Relaxed structures: P63/mmc LaSeF(10-10) on Fm-3m CaS(100)

1 cell of LaSeF(10-10) on 2 of CaS(100), with [1-210] along [011]; the film is strained by −1.9% and −4.4% in the plane and +3.1% along its normal. The learned potential PET-MAD placed the film on the substrate, for up to three pairs of terminations. DFT then relaxed up to 6 Å on each side of the interface, with the rest of the substrate held and the rest of the film rigid, and the same atoms of each slab alone.

The interface (14 Ca, 10 F, 10 La, 14 S and 10 Se atoms), relaxed in r2SCAN+rVV10:
58
Lattice="4.0193 0 0 0 8.0386 0 0 0 51.84" pbc="T T F"
S 2.013 2.008 6.556
Ca 0.003 4.017 6.638
S 2.013 6.027 6.556
Ca 0.003 8.036 6.638
S 0.001 -0.001 9.431
Ca 2.012 2.009 9.396
S 0.001 4.019 9.431
Ca 2.012 6.028 9.396
Ca 0 0 12.254
S 2.01 2.01 12.254
Ca 0 4.019 12.254
S 2.01 6.029 12.254
S 0 0 15.096
Ca 2.01 2.01 15.096
S 0 4.019 15.096
Ca 2.01 6.029 15.096
Ca 0 0 17.938
S 2.01 2.01 17.938
Ca 0 4.019 17.938
S 2.01 6.029 17.938
S 4.018 4.032 20.706
S 4.018 0.005 20.829
Ca 2.008 1.986 20.794
Ca 2.008 6.065 20.794
Ca 4.017 3.978 23.415
S 2.007 2.037 23.663
S 2.007 6.059 23.671
Ca 4.017 0.04 23.775
F 4.016 4.534 25.518
La 2.006 5.07 26.633
Se 4.015 7.314 27.292
Se 4.014 3.067 28.035
La 2.005 0.997 28.974
F 2.005 5.338 29.057
F 4.014 0.825 30.247
La 4.014 5.037 30.371
Se 2.004 2.989 31.511
Se 2.004 7.015 31.619
La 4.014 0.982 32.768
F 4.014 4.999 32.832
F 2.004 0.982 34.045
La 2.004 5.001 34.109
Se 4.014 2.991 35.314
Se 4.015 7.01 35.319
La 2.004 0.982 36.522
F 2.004 4.999 36.587
F 4.014 0.982 37.799
La 4.013 5.001 37.864
Se 2.002 2.989 39.065
Se 2.003 7.008 39.068
La 4.015 0.982 40.281
F 4.011 5.002 40.319
F 2.006 0.978 41.56
La 1.999 4.999 41.614
Se 4.011 3.03 42.829
Se 4.012 6.966 42.831
La 2.002 0.98 43.976
F 4.013 0.979 45.268

The strained slab of P63/mmc LaSeF(10-10) alone (10 F, 10 La and 10 Se atoms), relaxed in r2SCAN+rVV10:
30
Lattice="4.0193 0 0 0 8.0386 0 0 0 33.6" pbc="T T F"
F 4.009 4.99 6.849
La 1.999 4.99 8.139
Se 4.008 2.93 9.263
Se 4.008 7.051 9.263
La 1.999 0.971 10.524
F 2 4.992 10.547
F 4.008 0.969 11.794
La 4.01 4.991 11.826
Se 2 2.983 13.038
Se 2 6.999 13.039
La 4.01 0.973 14.253
F 4.01 4.989 14.317
F 2 0.972 15.53
La 2 4.991 15.594
Se 4.01 2.982 16.799
Se 4.011 7.001 16.803
La 2 0.973 18.007
F 2 4.989 18.072
F 4.01 0.972 19.284
La 4.009 4.991 19.349
Se 1.998 2.979 20.55
Se 1.999 6.998 20.553
La 4.011 0.972 21.766
F 4.007 4.992 21.804
F 2.002 0.968 23.045
La 1.995 4.989 23.099
Se 4.007 3.021 24.314
Se 4.008 6.956 24.316
La 1.998 0.97 25.461
F 4.009 0.969 26.753
